Relaxed surfaces of NaPd2H2 (I4/mmm)

Miller indices refer to the conventional cell with roughly a = 3.9 Å, c = 9.6 Å. A slab's termination, or an adsorbate's site, needn't be the most stable one. Unless it was free, the lattice is the bulk crystal's, which may come from another functional.

A (001) slab with H added as an adsorbate (9 H, 4 Na and 8 Pd atoms), relaxed in RPBE with the first 11 atoms held:
21
Lattice="5.4933 0 0 0 5.4933 0 0 0 24.7483" pbc="T T F"
Na 0 0 6.479
H 2.747 0 8.578
H 0 2.747 8.578
H 2.747 2.747 8.603
Pd 1.378 1.378 8.659
Pd 4.115 1.378 8.659
Pd 1.378 4.115 8.659
Pd 4.115 4.115 8.659
H 0 0 8.862
Na 2.747 0 11.124
Na 0 2.747 11.124
H 4.954 0.632 12.93
H 3.156 3.364 12.895
Pd 3.635 1.73 13.396
H 0.211 2.951 13.706
Pd 1.692 4.012 13.685
Pd 4.441 4.501 13.671
H 2.808 0.069 13.786
Pd 0.917 1.251 13.785
H 0.504 5.108 14.47
Na 2.979 2.714 15.906

A (001) slab with H added as an adsorbate (9 H, 4 Na and 8 Pd atoms), relaxed in RPBE with the first 11 atoms held:
21
Lattice="5.4933 0 0 0 5.4933 0 0 0 24.7483" pbc="T T F"
Na 0 0 6.479
H 2.747 0 8.578
H 0 2.747 8.578
H 2.747 2.747 8.603
Pd 1.378 1.378 8.659
Pd 4.115 1.378 8.659
Pd 1.378 4.115 8.659
Pd 4.115 4.115 8.659
H 0 0 8.862
Na 2.747 0 11.124
Na 0 2.747 11.124
H 4.9 0.513 12.85
H 2.681 0.311 13.518
Pd 1.022 0.988 13.585
Pd 3.797 1.718 13.576
H 5.406 2.773 13.663
Pd 4.401 4.433 13.667
Pd 1.62 3.685 13.827
H 3.205 3.189 14.404
H 0.506 4.947 14.416
Na 2.733 0.141 15.823

A (001) slab with H added as an adsorbate (9 H, 4 Na and 8 Pd atoms), relaxed in RPBE with the first 11 atoms held:
21
Lattice="5.4933 0 0 0 5.4933 0 0 0 24.7483" pbc="T T F"
Na 0 0 6.479
H 2.747 0 8.578
H 0 2.747 8.578
H 2.747 2.747 8.603
Pd 1.378 1.378 8.659
Pd 4.115 1.378 8.659
Pd 1.378 4.115 8.659
Pd 4.115 4.115 8.659
H 0 0 8.862
Na 2.747 0 11.124
Na 0 2.747 11.124
H 3.258 2.184 12.927
H 5.013 4.875 12.887
H 0.423 2.7 13.524
Pd 3.729 3.781 13.5
Pd 4.504 0.987 13.62
Pd 1.784 1.584 13.738
Pd 1.043 4.366 13.69
H 2.858 0.01 13.819
H 0.583 0.489 14.468
Na 5.279 2.799 15.801

A (001) slab (8 H, 4 Na and 8 Pd atoms), relaxed in RPBE with the first 11 atoms held:
20
Lattice="5.4933 0 0 0 5.4933 0 0 0 24.7483" pbc="T T F"
Na 0 0 6.479
H 2.747 0 8.578
H 0 2.747 8.578
H 2.747 2.747 8.603
Pd 1.378 1.378 8.659
Pd 4.115 1.378 8.659
Pd 1.378 4.115 8.659
Pd 4.115 4.115 8.659
H 0 0 8.862
Na 2.747 0 11.124
Na 0 2.747 11.124
H 2.798 2.741 13.412
Pd 1.422 1.364 13.603
Pd 4.179 1.362 13.606
Pd 1.417 4.118 13.6
Pd 4.173 4.12 13.601
H 0.049 2.741 13.679
H 0.051 5.488 13.671
H 2.796 5.488 13.679
Na 2.793 2.747 15.786

A (001) slab with OH added as an adsorbate (9 H, 4 Na, 1 O and 8 Pd atoms), relaxed in RPBE with the first 11 atoms held:
22
Lattice="5.4933 0 0 0 5.4933 0 0 0 24.7483" pbc="T T F"
Na 0 0 6.479
H 2.747 0 8.578
H 0 2.747 8.578
H 2.747 2.747 8.603
Pd 1.378 1.378 8.659
Pd 4.115 1.378 8.659
Pd 1.378 4.115 8.659
Pd 4.115 4.115 8.659
H 0 0 8.862
Na 2.747 0 11.124
Na 0 2.747 11.124
H 0 5.375 13.48
Pd 1.363 1.332 13.631
Pd 4.13 1.332 13.631
H 2.747 2.685 13.586
H 0 2.789 13.582
Pd 1.381 4.08 13.563
Pd 4.112 4.08 13.563
H 2.747 5.47 13.66
H 0 2.308 16.221
Na 2.747 1.077 16.298
O 0 1.337 16.298

A (001) slab (8 H, 4 Na and 8 Pd atoms), relaxed in r2SCAN:
20
Lattice="5.4059 0 0 0 5.4059 0 0 0 24.3108" pbc="T T F"
Na 0 0 7.664
H 2.703 0 9.707
H 0 2.703 9.707
H 2.703 2.703 9.706
Pd 1.356 1.356 9.789
Pd 4.05 1.356 9.789
Pd 1.356 4.05 9.789
Pd 4.05 4.05 9.789
H 0 0 9.987
Na 2.703 0 12.155
Na 0 2.703 12.155
H 2.703 2.703 14.323
Pd 1.347 1.347 14.522
Pd 4.059 1.347 14.522
Pd 1.347 4.059 14.522
Pd 4.059 4.059 14.522
H 0 0 14.605
H 2.703 0 14.604
H 0 2.703 14.604
Na 2.703 2.703 16.647

A (001) slab with C added as an adsorbate (1 C, 16 H, 8 Na and 16 Pd atoms), relaxed in r2SCAN with the first 22 atoms held:
41
Lattice="5.4059 5.4059 0 -5.4059 5.4059 0 0 0 24.3108" pbc="T T F"
Na 0 0 6.414
Na 0 5.406 6.414
Pd -1.356 1.356 8.539
Pd 1.356 1.356 8.539
H -2.703 2.703 8.456
H 0 2.703 8.457
H 2.703 2.703 8.456
Pd -4.05 4.05 8.539
Pd -1.356 4.05 8.539
Pd 1.356 4.05 8.539
Pd 4.05 4.05 8.539
H -2.703 5.406 8.457
H 2.703 5.406 8.457
Pd -1.356 6.762 8.539
Pd 1.356 6.762 8.539
H 0 8.109 8.457
H 0 0 8.737
H 0 5.406 8.737
Na 0 2.703 10.905
Na -2.703 5.406 10.905
Na 2.703 5.406 10.905
Na 0 8.109 10.905
H 2.242 7.564 12.515
H 0.346 10.213 12.475
H 3.129 3.134 12.635
Pd -3.752 3.755 13.115
Pd -1.641 7.011 13.247
Pd -1.623 1.718 13.3
Pd 4.294 4.372 13.337
H 0.085 2.627 13.401
Pd 1.597 3.699 13.368
H 2.584 5.222 13.424
Pd 1.096 6.448 13.401
Pd -4.388 6.355 13.509
H -0.004 7.885 13.463
C -2.682 5.38 13.572
Pd -1.091 4.324 13.694
H 0.495 4.959 14.125
H 4.761 5.921 14.14
Na 2.44 8.093 15.545
Na -2.84 7.732 15.599

A (001) slab with C added as an adsorbate (1 C, 16 H, 8 Na and 16 Pd atoms), relaxed in r2SCAN with the first 22 atoms held:
41
Lattice="5.4059 5.4059 0 -5.4059 5.4059 0 0 0 24.3108" pbc="T T F"
Na 0 0 6.414
Na 0 5.406 6.414
Pd -1.356 1.356 8.539
Pd 1.356 1.356 8.539
H -2.703 2.703 8.456
H 0 2.703 8.457
H 2.703 2.703 8.456
Pd -4.05 4.05 8.539
Pd -1.356 4.05 8.539
Pd 1.356 4.05 8.539
Pd 4.05 4.05 8.539
H -2.703 5.406 8.457
H 2.703 5.406 8.457
Pd -1.356 6.762 8.539
Pd 1.356 6.762 8.539
H 0 8.109 8.457
H 0 0 8.737
H 0 5.406 8.737
Na 0 2.703 10.905
Na -2.703 5.406 10.905
Na 2.703 5.406 10.905
Na 0 8.109 10.905
H 0 0 11.44
C 0 0 12.555
Pd -1.356 1.356 13.24
Pd 1.356 1.356 13.24
H -2.703 2.703 13.235
H 2.703 2.703 13.235
Pd -4.05 4.05 13.24
Pd 4.05 4.05 13.24
H 0 2.74 13.412
Pd -1.349 4.057 13.382
Pd 1.349 4.057 13.382
H -2.666 5.406 13.412
H 2.666 5.406 13.412
Pd -1.349 6.755 13.382
Pd 1.349 6.755 13.382
H 0 8.072 13.412
H 0 5.406 13.515
Na -2.703 2.703 15.524
Na 2.703 2.703 15.524

A (001) slab with O added as an adsorbate (16 H, 8 Na, 1 O and 16 Pd atoms), relaxed in r2SCAN with the first 22 atoms held:
41
Lattice="5.4059 5.4059 0 -5.4059 5.4059 0 0 0 24.3108" pbc="T T F"
Na 0 0 6.414
Na 0 5.406 6.414
Pd -1.356 1.356 8.539
Pd 1.356 1.356 8.539
H -2.703 2.703 8.456
H 0 2.703 8.457
H 2.703 2.703 8.456
Pd -4.05 4.05 8.539
Pd -1.356 4.05 8.539
Pd 1.356 4.05 8.539
Pd 4.05 4.05 8.539
H -2.703 5.406 8.457
H 2.703 5.406 8.457
Pd -1.356 6.762 8.539
Pd 1.356 6.762 8.539
H 0 8.109 8.457
H 0 0 8.737
H 0 5.406 8.737
Na 0 2.703 10.905
Na -2.703 5.406 10.905
Na 2.703 5.406 10.905
Na 0 8.109 10.905
H 2.423 2.703 13.116
Pd -1.376 4.066 13.228
Pd 1.334 4.079 13.193
H -0.114 5.433 13.189
H 5.292 5.378 13.189
Pd -4.072 6.733 13.193
Pd 1.316 6.744 13.222
Pd 4.03 6.746 13.228
H 2.696 8.109 13.171
Pd 1.316 9.474 13.222
H -0.011 2.703 13.254
H 0.169 8.109 13.282
H -2.694 5.384 13.38
H 2.712 5.428 13.38
Pd 4.035 4.116 13.821
Pd -1.371 6.696 13.821
O -1.524 8.109 15.361
Na 1.745 2.703 15.601
Na 0.635 8.109 15.649

A (001) slab with O added as an adsorbate (16 H, 8 Na, 1 O and 16 Pd atoms), relaxed in r2SCAN with the first 22 atoms held:
41
Lattice="5.4059 5.4059 0 -5.4059 5.4059 0 0 0 24.3108" pbc="T T F"
Na 0 0 6.414
Na 0 5.406 6.414
Pd -1.356 1.356 8.539
Pd 1.356 1.356 8.539
H -2.703 2.703 8.456
H 0 2.703 8.457
H 2.703 2.703 8.456
Pd -4.05 4.05 8.539
Pd -1.356 4.05 8.539
Pd 1.356 4.05 8.539
Pd 4.05 4.05 8.539
H -2.703 5.406 8.457
H 2.703 5.406 8.457
Pd -1.356 6.762 8.539
Pd 1.356 6.762 8.539
H 0 8.109 8.457
H 0 0 8.737
H 0 5.406 8.737
Na 0 2.703 10.905
Na -2.703 5.406 10.905
Na 2.703 5.406 10.905
Na 0 8.109 10.905
H -0.239 5.645 12.343
H -2.305 2.305 12.475
H 2.159 3.247 12.793
Pd -1.685 3.839 13.121
Pd 0.942 4.464 13.095
Pd 1.567 7.091 13.121
Pd -1.132 1.132 13.258
H -0.056 2.603 13.31
Pd -4.445 4.445 13.322
H 2.803 5.462 13.31
H -2.788 5.183 13.356
H 0.223 8.194 13.356
Pd -1.046 6.452 13.532
Pd 1.524 1.74 13.566
Pd 3.665 3.882 13.566
H -0.099 0.099 14.153
O -2.143 7.549 14.836
Na -3.142 3.142 15.389
Na 1.827 3.579 15.675

A (001) slab with O added as an adsorbate (16 H, 8 Na, 1 O and 16 Pd atoms), relaxed in r2SCAN with the first 22 atoms held:
41
Lattice="5.4059 5.4059 0 -5.4059 5.4059 0 0 0 24.3108" pbc="T T F"
Na 0 0 6.414
Na 0 5.406 6.414
Pd -1.356 1.356 8.539
Pd 1.356 1.356 8.539
H -2.703 2.703 8.456
H 0 2.703 8.457
H 2.703 2.703 8.456
Pd -4.05 4.05 8.539
Pd -1.356 4.05 8.539
Pd 1.356 4.05 8.539
Pd 4.05 4.05 8.539
H -2.703 5.406 8.457
H 2.703 5.406 8.457
Pd -1.356 6.762 8.539
Pd 1.356 6.762 8.539
H 0 8.109 8.457
H 0 0 8.737
H 0 5.406 8.737
Na 0 2.703 10.905
Na -2.703 5.406 10.905
Na 2.703 5.406 10.905
Na 0 8.109 10.905
Pd -1.341 1.35 13.201
Pd 1.341 1.35 13.201
H -2.658 2.703 13.198
H 2.658 2.703 13.198
Pd -1.341 4.056 13.201
Pd 1.341 4.056 13.201
H 0 0.019 13.261
Pd -4.05 4.053 13.312
Pd 4.05 4.053 13.312
H 0 5.387 13.261
Pd -1.356 6.759 13.312
Pd 1.356 6.759 13.312
H -2.703 5.406 13.351
H 2.703 5.406 13.351
H 0 8.109 13.396
H 0 2.703 15.111
Na -2.152 2.703 15.741
Na 2.152 2.703 15.741
O 0 2.703 16.086

A (001) slab (16 H, 8 Na and 16 Pd atoms), relaxed in r2SCAN with the first 22 atoms held:
40
Lattice="5.4059 5.4059 0 -5.4059 5.4059 0 0 0 24.3108" pbc="T T F"
Na 0 0 6.414
Na 0 5.406 6.414
Pd -1.356 1.356 8.539
Pd 1.356 1.356 8.539
H -2.703 2.703 8.456
H 0 2.703 8.457
H 2.703 2.703 8.456
Pd -4.05 4.05 8.539
Pd -1.356 4.05 8.539
Pd 1.356 4.05 8.539
Pd 4.05 4.05 8.539
H -2.703 5.406 8.457
H 2.703 5.406 8.457
Pd -1.356 6.762 8.539
Pd 1.356 6.762 8.539
H 0 8.109 8.457
H 0 0 8.737
H 0 5.406 8.737
Na 0 2.703 10.905
Na -2.703 5.406 10.905
Na 2.703 5.406 10.905
Na 0 8.109 10.905
H -2.7 2.7 13.064
H -2.699 8.105 13.065
Pd -1.344 1.344 13.261
H 0.002 2.699 13.346
Pd -4.057 4.057 13.264
Pd -1.344 4.057 13.264
Pd 1.349 4.057 13.263
H -5.404 5.404 13.347
H -2.7 5.404 13.348
H 2.706 5.404 13.346
Pd -4.057 6.75 13.263
Pd -1.344 6.75 13.265
Pd 1.349 6.75 13.264
H 0.002 8.106 13.348
Pd -1.344 9.462 13.263
H 0.002 5.404 13.352
Na -2.699 2.699 15.38
Na -2.702 8.108 15.381

A (001) slab with CH3 added as an adsorbate (1 C, 19 H, 8 Na and 16 Pd atoms), relaxed in r2SCAN with the first 22 atoms held:
44
Lattice="5.4059 5.4059 0 -5.4059 5.4059 0 0 0 24.3108" pbc="T T F"
Na 0 0 6.414
Na 0 5.406 6.414
Pd -1.356 1.356 8.539
Pd 1.356 1.356 8.539
H -2.703 2.703 8.456
H 0 2.703 8.457
H 2.703 2.703 8.456
Pd -4.05 4.05 8.539
Pd -1.356 4.05 8.539
Pd 1.356 4.05 8.539
Pd 4.05 4.05 8.539
H -2.703 5.406 8.457
H 2.703 5.406 8.457
Pd -1.356 6.762 8.539
Pd 1.356 6.762 8.539
H 0 8.109 8.457
H 0 0 8.737
H 0 5.406 8.737
Na 0 2.703 10.905
Na -2.703 5.406 10.905
Na 2.703 5.406 10.905
Na 0 8.109 10.905
H -2.607 2.621 13.103
H -2.652 8.068 13.057
Pd -1.316 1.317 13.211
Pd 1.342 4.087 13.222
H -0.061 0.069 13.316
H -0.01 2.669 13.301
Pd -1.375 4.028 13.286
H -0.006 5.423 13.316
H 2.745 5.422 13.301
Pd -1.316 6.723 13.277
Pd -4.028 6.767 13.271
Pd 1.379 6.807 13.284
Pd -1.336 9.436 13.272
H -2.612 5.464 13.416
H -0.054 8.027 13.423
Pd -4.071 4.1 13.718
Na -2.694 8.11 15.378
Na -2.469 2.484 15.472
C -4.29 4.342 15.807
H -5.047 5.114 15.946
H -3.362 4.687 16.282
H 0.76 8.829 16.29

A (001) slab with CH3 added as an adsorbate (1 C, 19 H, 8 Na and 16 Pd atoms), relaxed in r2SCAN with the first 22 atoms held:
44
Lattice="5.4059 5.4059 0 -5.4059 5.4059 0 0 0 24.3108" pbc="T T F"
Na 0 0 6.414
Na 0 5.406 6.414
Pd -1.356 1.356 8.539
Pd 1.356 1.356 8.539
H -2.703 2.703 8.456
H 0 2.703 8.457
H 2.703 2.703 8.456
Pd -4.05 4.05 8.539
Pd -1.356 4.05 8.539
Pd 1.356 4.05 8.539
Pd 4.05 4.05 8.539
H -2.703 5.406 8.457
H 2.703 5.406 8.457
Pd -1.356 6.762 8.539
Pd 1.356 6.762 8.539
H 0 8.109 8.457
H 0 0 8.737
H 0 5.406 8.737
Na 0 2.703 10.905
Na -2.703 5.406 10.905
Na 2.703 5.406 10.905
Na 0 8.109 10.905
Pd 1.345 1.347 13.224
H 2.703 2.704 13.197
Pd -1.344 4.054 13.22
Pd -1.345 6.754 13.225
H 2.703 8.102 13.177
Pd 1.345 9.459 13.219
H 0.002 2.7 13.345
Pd 1.354 4.051 13.314
Pd 4.053 4.052 13.313
H -2.703 5.405 13.263
H 0.006 5.404 13.298
H 5.4 5.404 13.296
Pd 1.354 6.755 13.308
Pd 4.052 6.756 13.308
H -0.002 8.105 13.345
H 2.703 5.402 13.414
Na -2.706 3.03 15.642
Na -2.703 7.721 15.696
H -3.625 5.211 16.053
H -1.786 5.211 16.064
C -2.709 5.441 16.603
H -2.715 5.162 17.655

A (001) slab with CH3 added as an adsorbate (1 C, 19 H, 8 Na and 16 Pd atoms), relaxed in r2SCAN with the first 22 atoms held:
44
Lattice="5.4059 5.4059 0 -5.4059 5.4059 0 0 0 24.3108" pbc="T T F"
Na 0 0 6.414
Na 0 5.406 6.414
Pd -1.356 1.356 8.539
Pd 1.356 1.356 8.539
H -2.703 2.703 8.456
H 0 2.703 8.457
H 2.703 2.703 8.456
Pd -4.05 4.05 8.539
Pd -1.356 4.05 8.539
Pd 1.356 4.05 8.539
Pd 4.05 4.05 8.539
H -2.703 5.406 8.457
H 2.703 5.406 8.457
Pd -1.356 6.762 8.539
Pd 1.356 6.762 8.539
H 0 8.109 8.457
H 0 0 8.737
H 0 5.406 8.737
Na 0 2.703 10.905
Na -2.703 5.406 10.905
Na 2.703 5.406 10.905
Na 0 8.109 10.905
H -2.633 2.702 13.053
H 2.633 2.702 13.053
Pd -1.341 1.352 13.235
Pd 1.341 1.352 13.235
Pd -1.342 4.055 13.219
Pd 1.342 4.055 13.219
Pd -4.059 4.06 13.295
Pd 4.059 4.06 13.295
H 0 5.357 13.333
Pd -1.347 6.753 13.294
Pd 1.347 6.753 13.294
H 0 0.05 13.362
H -2.703 5.405 13.356
H 2.703 5.405 13.356
H 0 8.11 13.393
Na -2.631 2.711 15.386
Na 2.631 2.711 15.386
H 0 4.006 16.002
H 0 2.424 16.817
C 0 3.503 16.972
H -0.88 3.795 17.548
H 0.88 3.795 17.548

A (001) slab with OH added as an adsorbate (17 H, 8 Na, 1 O and 16 Pd atoms), relaxed in r2SCAN with the first 22 atoms held:
42
Lattice="5.4059 5.4059 0 -5.4059 5.4059 0 0 0 24.3108" pbc="T T F"
Na 0 0 6.414
Na 0 5.406 6.414
Pd -1.356 1.356 8.539
Pd 1.356 1.356 8.539
H -2.703 2.703 8.456
H 0 2.703 8.457
H 2.703 2.703 8.456
Pd -4.05 4.05 8.539
Pd -1.356 4.05 8.539
Pd 1.356 4.05 8.539
Pd 4.05 4.05 8.539
H -2.703 5.406 8.457
H 2.703 5.406 8.457
Pd -1.356 6.762 8.539
Pd 1.356 6.762 8.539
H 0 8.109 8.457
H 0 0 8.737
H 0 5.406 8.737
Na 0 2.703 10.905
Na -2.703 5.406 10.905
Na 2.703 5.406 10.905
Na 0 8.109 10.905
Pd 1.349 1.356 13.248
H 2.69 2.705 13.21
Pd 1.336 4.065 13.249
H -2.702 2.704 13.272
H -0.014 2.704 13.341
Pd -1.364 4.05 13.288
Pd 4.042 4.05 13.271
Pd -4.065 4.064 13.252
H -2.705 5.403 13.345
H -0.011 5.403 13.281
H 2.701 5.411 13.344
H 5.396 5.411 13.279
Pd -1.351 6.752 13.272
Pd 1.354 6.763 13.252
Pd 4.054 6.752 13.287
H 0 8.11 13.302
Na 2.412 2.71 15.73
Na 0.373 8.111 15.765
O -1.322 8.115 17.027
H -1.333 8.116 17.983

A (001) slab with H added as an adsorbate (17 H, 8 Na and 16 Pd atoms), relaxed in r2SCAN with the first 22 atoms held:
41
Lattice="5.4059 5.4059 0 -5.4059 5.4059 0 0 0 24.3108" pbc="T T F"
Na 0 0 6.414
Na 0 5.406 6.414
Pd -1.356 1.356 8.539
Pd 1.356 1.356 8.539
H -2.703 2.703 8.456
H 0 2.703 8.457
H 2.703 2.703 8.456
Pd -4.05 4.05 8.539
Pd -1.356 4.05 8.539
Pd 1.356 4.05 8.539
Pd 4.05 4.05 8.539
H -2.703 5.406 8.457
H 2.703 5.406 8.457
Pd -1.356 6.762 8.539
Pd 1.356 6.762 8.539
H 0 8.109 8.457
H 0 0 8.737
H 0 5.406 8.737
Na 0 2.703 10.905
Na -2.703 5.406 10.905
Na 2.703 5.406 10.905
Na 0 8.109 10.905
H 3.143 7.582 12.458
H -0.452 4.884 12.554
H 2.363 2.989 12.699
Pd -1.726 3.77 12.997
Pd 1.672 7.009 13.25
Pd -1.049 1.083 13.34
Pd 1.063 4.267 13.299
Pd -3.762 6.93 13.301
Pd -1.595 9.177 13.26
H 0.144 2.555 13.354
H 2.859 5.374 13.389
H -2.604 5.485 13.366
Pd -1.005 6.431 13.36
H 0.04 8.072 13.39
Pd 1.027 9.675 13.456
H 0.573 5.874 14.023
H -5.038 5.761 14.075
Na -2.511 2.812 15.421
Na -2.495 7.983 15.504

A (001) slab with H added as an adsorbate (17 H, 8 Na and 16 Pd atoms), relaxed in r2SCAN with the first 22 atoms held:
41
Lattice="5.4059 5.4059 0 -5.4059 5.4059 0 0 0 24.3108" pbc="T T F"
Na 0 0 6.414
Na 0 5.406 6.414
Pd -1.356 1.356 8.539
Pd 1.356 1.356 8.539
H -2.703 2.703 8.456
H 0 2.703 8.457
H 2.703 2.703 8.456
Pd -4.05 4.05 8.539
Pd -1.356 4.05 8.539
Pd 1.356 4.05 8.539
Pd 4.05 4.05 8.539
H -2.703 5.406 8.457
H 2.703 5.406 8.457
Pd -1.356 6.762 8.539
Pd 1.356 6.762 8.539
H 0 8.109 8.457
H 0 0 8.737
H 0 5.406 8.737
Na 0 2.703 10.905
Na -2.703 5.406 10.905
Na 2.703 5.406 10.905
Na 0 8.109 10.905
H 0 10.655 13.036
H -2.718 2.743 13.117
H 2.718 2.743 13.117
Pd -4.054 4.096 13.222
Pd 4.054 4.096 13.222
H 0 2.893 13.258
Pd -1.353 4.096 13.283
Pd 1.353 4.096 13.283
H 0 5.446 13.321
Pd -1.365 6.791 13.269
Pd 1.365 6.791 13.269
H 0 8.147 13.298
H -2.685 5.434 13.392
H 2.685 5.434 13.392
Pd -1.336 1.379 13.452
Pd 1.336 1.379 13.452
H 0 1.242 14.504
Na -2.787 2.836 15.442
Na 2.787 2.836 15.442

A (001) slab with H added as an adsorbate (17 H, 8 Na and 16 Pd atoms), relaxed in r2SCAN with the first 22 atoms held:
41
Lattice="5.4059 5.4059 0 -5.4059 5.4059 0 0 0 24.3108" pbc="T T F"
Na 0 0 6.414
Na 0 5.406 6.414
Pd -1.356 1.356 8.539
Pd 1.356 1.356 8.539
H -2.703 2.703 8.456
H 0 2.703 8.457
H 2.703 2.703 8.456
Pd -4.05 4.05 8.539
Pd -1.356 4.05 8.539
Pd 1.356 4.05 8.539
Pd 4.05 4.05 8.539
H -2.703 5.406 8.457
H 2.703 5.406 8.457
Pd -1.356 6.762 8.539
Pd 1.356 6.762 8.539
H 0 8.109 8.457
H 0 0 8.737
H 0 5.406 8.737
Na 0 2.703 10.905
Na -2.703 5.406 10.905
Na 2.703 5.406 10.905
Na 0 8.109 10.905
H -3.223 3.309 12.499
H 0.274 5.959 12.525
H 2.196 3.267 12.776
Pd 1.523 7.172 13.149
Pd -1.642 3.629 13.155
Pd 0.98 4.475 13.162
H 2.591 5.723 13.16
Pd -4.348 4.472 13.326
H -2.903 5.658 13.268
Pd -1.197 6.36 13.393
Pd 4.245 6.382 13.364
Pd -1.624 9.089 13.424
H 0.033 2.945 13.473
H 0.085 8.36 13.466
Pd 1.527 1.782 13.579
H 0.327 0.458 14.146
H -2.166 7.579 14.234
Na 2.489 5.404 15.38
Na -2.585 4.982 15.453

A (001) slab with CO added as an adsorbate (1 C, 16 H, 8 Na, 1 O and 16 Pd atoms), relaxed in r2SCAN with the first 22 atoms held:
42
Lattice="5.4059 5.4059 0 -5.4059 5.4059 0 0 0 24.3108" pbc="T T F"
Na 0 0 6.414
Na 0 5.406 6.414
Pd -1.356 1.356 8.539
Pd 1.356 1.356 8.539
H -2.703 2.703 8.456
H 0 2.703 8.457
H 2.703 2.703 8.456
Pd -4.05 4.05 8.539
Pd -1.356 4.05 8.539
Pd 1.356 4.05 8.539
Pd 4.05 4.05 8.539
H -2.703 5.406 8.457
H 2.703 5.406 8.457
Pd -1.356 6.762 8.539
Pd 1.356 6.762 8.539
H 0 8.109 8.457
H 0 0 8.737
H 0 5.406 8.737
Na 0 2.703 10.905
Na -2.703 5.406 10.905
Na 2.703 5.406 10.905
Na 0 8.109 10.905
H 0.026 0.622 12.132
Pd -4.027 6.725 12.984
Pd 4.068 6.697 12.992
H -2.68 2.68 13.33
H 0.025 2.781 13.28
H -2.685 8.086 13.342
Pd -1.356 4.021 13.365
Pd 1.395 4.041 13.368
H -2.628 5.423 13.444
H 0.025 5.414 13.422
H 2.667 5.426 13.448
Pd -1.344 6.775 13.436
Pd 1.384 6.795 13.433
H 0.014 7.944 13.58
Pd -4.033 4.134 13.879
Pd 4.075 4.111 13.885
C 0.016 10.542 14.893
Na 3.375 7.291 15.549
Na -3.341 7.261 15.552
O 0.014 0.474 15.857

A (001) slab with CO added as an adsorbate (1 C, 16 H, 8 Na, 1 O and 16 Pd atoms), relaxed in r2SCAN with the first 22 atoms held:
42
Lattice="5.4059 5.4059 0 -5.4059 5.4059 0 0 0 24.3108" pbc="T T F"
Na 0 0 6.414
Na 0 5.406 6.414
Pd -1.356 1.356 8.539
Pd 1.356 1.356 8.539
H -2.703 2.703 8.456
H 0 2.703 8.457
H 2.703 2.703 8.456
Pd -4.05 4.05 8.539
Pd -1.356 4.05 8.539
Pd 1.356 4.05 8.539
Pd 4.05 4.05 8.539
H -2.703 5.406 8.457
H 2.703 5.406 8.457
Pd -1.356 6.762 8.539
Pd 1.356 6.762 8.539
H 0 8.109 8.457
H 0 0 8.737
H 0 5.406 8.737
Na 0 2.703 10.905
Na -2.703 5.406 10.905
Na 2.703 5.406 10.905
Na 0 8.109 10.905
H 0 3.069 13.044
H 0 10.6 12.98
H -2.736 2.764 13.226
H 2.736 2.764 13.226
Pd -1.362 4.096 13.214
Pd 1.362 4.096 13.214
H 0 5.441 13.245
Pd -4.053 4.112 13.263
Pd 4.053 4.112 13.263
Pd -1.377 6.8 13.323
Pd 1.377 6.8 13.323
H 0 8.157 13.329
H -2.679 5.412 13.428
H 2.679 5.412 13.428
Pd -1.347 1.381 13.717
Pd 1.347 1.381 13.717
C 0 1.713 15.122
Na -2.608 3.138 15.576
Na 2.608 3.138 15.576
O 0 2.145 16.239

A (001) slab with CO added as an adsorbate (1 C, 16 H, 8 Na, 1 O and 16 Pd atoms), relaxed in r2SCAN with the first 22 atoms held:
42
Lattice="5.4059 5.4059 0 -5.4059 5.4059 0 0 0 24.3108" pbc="T T F"
Na 0 0 6.414
Na 0 5.406 6.414
Pd -1.356 1.356 8.539
Pd 1.356 1.356 8.539
H -2.703 2.703 8.456
H 0 2.703 8.457
H 2.703 2.703 8.456
Pd -4.05 4.05 8.539
Pd -1.356 4.05 8.539
Pd 1.356 4.05 8.539
Pd 4.05 4.05 8.539
H -2.703 5.406 8.457
H 2.703 5.406 8.457
Pd -1.356 6.762 8.539
Pd 1.356 6.762 8.539
H 0 8.109 8.457
H 0 0 8.737
H 0 5.406 8.737
Na 0 2.703 10.905
Na -2.703 5.406 10.905
Na 2.703 5.406 10.905
Na 0 8.109 10.905
H 2.566 7.948 13.065
H -2.749 8.038 13.072
Pd 1.252 1.273 13.203
H 0.022 5.387 13.249
H -2.827 5.484 13.219
Pd -1.417 6.723 13.193
Pd 1.266 6.667 13.213
Pd -1.422 1.461 13.306
Pd -3.918 3.981 13.271
Pd 1.358 3.978 13.282
H 2.678 5.404 13.334
H 0.018 8.069 13.312
Pd -1.292 9.486 13.287
H 0.023 10.771 13.345
H 0.025 2.632 13.397
Pd -1.215 4.171 14.244
Na -2.79 7.779 15.452
Na 2.377 7.75 15.545
C -1.708 4.879 15.888
O -1.998 5.784 16.586
